Relaxed structures from a DFT study of the reaction N2(g) → N2* (addition to dangling bonds; one N atom bonds to each site) at two neighbouring atoms of a step's edge (bare C and bare C) on otherwise H-covered 4H-SiC(0001) with bilayer steps

They can include metastable forms and reference structures, such as a clean host or a free molecule. Learned potentials proposed many of the starting structures, and made any amorphous part.

A slab (C80H62N2Si80, net moment 2 μB), relaxed in r2SCAN+rVV10 with the first 96 atoms held:
224
Lattice="12.2996 0 0 0 21.3035 0 0 0 22.5" pbc="T T F"
H 0 1.775 6
H 3.075 1.775 6
H 6.15 1.775 6
H 9.225 1.775 6
H 1.537 4.438 6
H 4.612 4.438 6
H 7.687 4.438 6
H 10.762 4.438 6
H 0 7.101 6
H 3.075 7.101 6
H 6.15 7.101 6
H 9.225 7.101 6
H 1.537 9.764 6
H 4.612 9.764 6
H 7.687 9.764 6
H 10.762 9.764 6
H 0 12.427 6
H 3.075 12.427 6
H 6.15 12.427 6
H 9.225 12.427 6
H 1.537 15.09 6
H 4.612 15.09 6
H 7.687 15.09 6
H 10.762 15.09 6
H 0 17.753 6
H 3.075 17.753 6
H 6.15 17.753 6
H 9.225 17.753 6
H 1.537 20.416 6
H 4.612 20.416 6
H 7.687 20.416 6
H 10.762 20.416 6
C 0 1.775 7.08
C 3.075 1.775 7.08
C 6.15 1.775 7.08
C 9.225 1.775 7.08
C 1.537 4.438 7.08
C 4.612 4.438 7.08
C 7.687 4.438 7.08
C 10.762 4.438 7.08
C 0 7.101 7.08
C 3.075 7.101 7.08
C 6.15 7.101 7.08
C 9.225 7.101 7.08
C 1.537 9.764 7.08
C 4.612 9.764 7.08
C 7.687 9.764 7.08
C 10.762 9.764 7.08
C 0 12.427 7.08
C 3.075 12.427 7.08
C 6.15 12.427 7.08
C 9.225 12.427 7.08
C 1.537 15.09 7.08
C 4.612 15.09 7.08
C 7.687 15.09 7.08
C 10.762 15.09 7.08
C 0 17.753 7.08
C 3.075 17.753 7.08
C 6.15 17.753 7.08
C 9.225 17.753 7.08
C 1.537 20.416 7.08
C 4.612 20.416 7.08
C 7.687 20.416 7.08
C 10.762 20.416 7.08
Si 0 0 7.707
Si 3.075 0 7.707
Si 6.15 0 7.707
Si 9.225 0 7.707
Si 1.537 2.663 7.707
Si 4.612 2.663 7.707
Si 7.687 2.663 7.707
Si 10.762 2.663 7.707
Si 0 5.326 7.707
Si 3.075 5.326 7.707
Si 6.15 5.326 7.707
Si 9.225 5.326 7.707
Si 1.537 7.989 7.707
Si 4.612 7.989 7.707
Si 7.687 7.989 7.707
Si 10.762 7.989 7.707
Si 0 10.652 7.707
Si 3.075 10.652 7.707
Si 6.15 10.652 7.707
Si 9.225 10.652 7.707
Si 1.537 13.315 7.707
Si 4.612 13.315 7.707
Si 7.687 13.315 7.707
Si 10.762 13.315 7.707
Si 0 15.978 7.707
Si 3.075 15.978 7.707
Si 6.15 15.978 7.707
Si 9.225 15.978 7.707
Si 1.537 18.641 7.707
Si 4.612 18.641 7.707
Si 7.687 18.641 7.707
Si 10.762 18.641 7.707
C 0 0.006 9.546
C 3.075 0.007 9.546
C 6.15 0.007 9.546
C 9.225 0.007 9.546
C 1.537 2.65 9.578
C 10.762 2.65 9.578
C 4.612 2.651 9.579
C 7.687 2.651 9.579
C 0 5.298 9.601
C 3.074 5.298 9.603
C 6.15 5.299 9.604
C 9.225 5.298 9.602
C 1.537 7.969 9.604
C 4.612 7.963 9.6
C 7.687 7.963 9.599
C 10.762 7.97 9.604
C 0 10.645 9.609
C 3.073 10.646 9.606
C 6.15 10.647 9.604
C 9.227 10.646 9.606
C 1.539 13.32 9.596
C 4.613 13.32 9.597
C 7.686 13.32 9.597
C 10.762 13.32 9.596
C 0 15.994 9.6
C 3.075 15.994 9.6
C 6.15 15.994 9.6
C 9.225 15.994 9.6
C 1.538 18.677 9.649
C 4.613 18.677 9.649
C 7.687 18.677 9.649
C 10.762 18.677 9.649
Si 0 1.756 10.172
Si 3.075 1.757 10.172
Si 6.15 1.757 10.172
Si 9.225 1.757 10.172
Si 1.537 4.401 10.231
Si 4.612 4.402 10.232
Si 7.688 4.402 10.232
Si 10.763 4.401 10.231
Si 0 7.067 10.235
Si 3.073 7.068 10.238
Si 6.15 7.069 10.241
Si 9.226 7.067 10.238
Si 1.537 9.746 10.244
Si 10.762 9.746 10.246
Si 4.612 9.754 10.231
Si 7.688 9.754 10.23
Si 0 12.43 10.207
Si 3.077 12.428 10.211
Si 6.15 12.427 10.215
Si 9.224 12.428 10.21
Si 1.538 15.1 10.214
Si 4.613 15.1 10.215
Si 7.687 15.1 10.215
Si 10.762 15.1 10.214
Si 0 17.771 10.245
Si 3.075 17.771 10.245
Si 6.15 17.771 10.245
Si 9.225 17.771 10.245
Si 1.538 20.496 10.257
Si 4.613 20.497 10.257
Si 7.687 20.497 10.257
Si 10.762 20.496 10.257
H 3.08 12.449 11.703
H 6.149 12.436 11.706
H 0.001 12.463 11.698
H 9.223 12.45 11.7
H 1.538 15.094 11.705
H 4.613 15.094 11.705
H 7.687 15.093 11.705
H 10.761 15.092 11.705
H 0 17.736 11.736
H 3.075 17.736 11.736
H 6.15 17.736 11.736
H 9.225 17.736 11.736
C 0 1.586 12.048
C 3.075 1.587 12.048
C 6.15 1.589 12.048
C 9.225 1.587 12.048
C 1.536 4.292 12.118
C 4.611 4.295 12.12
C 7.689 4.295 12.12
C 10.764 4.292 12.118
C 0 6.993 12.122
C 3.067 6.989 12.128
C 6.15 6.984 12.134
C 9.232 6.989 12.127
C 4.608 9.505 12.061
C 7.692 9.504 12.06
C 1.532 9.643 12.121
C 10.767 9.644 12.122
Si 1.538 0.518 12.347
Si 4.613 0.52 12.347
Si 7.687 0.52 12.347
Si 10.762 0.518 12.347
H 1.527 10.658 12.542
H 10.768 10.658 12.546
Si 0 3.36 12.72
Si 3.074 3.362 12.72
Si 6.15 3.365 12.721
Si 9.226 3.362 12.72
Si 1.531 6.082 12.739
Si 4.606 6.085 12.744
Si 7.694 6.086 12.743
Si 10.768 6.082 12.738
Si -0.001 8.771 12.752
Si 3.061 8.78 12.761
Si 6.15 8.793 12.771
Si 9.238 8.78 12.761
H 1.538 21.201 13.698
H 4.613 21.203 13.699
H 7.687 21.203 13.699
H 10.762 21.202 13.698
H 0 3.348 14.21
H 3.073 3.35 14.211
H 6.15 3.352 14.211
H 9.226 3.35 14.211
H 1.528 6.088 14.23
H 4.602 6.09 14.235
H 7.698 6.09 14.234
H 10.771 6.088 14.23
H 0.001 8.77 14.242
H 3.077 8.788 14.25
H 6.152 8.809 14.259
H 9.22 8.778 14.25
N 8.268 11.863 14.373
N 7.275 12.281 14.56
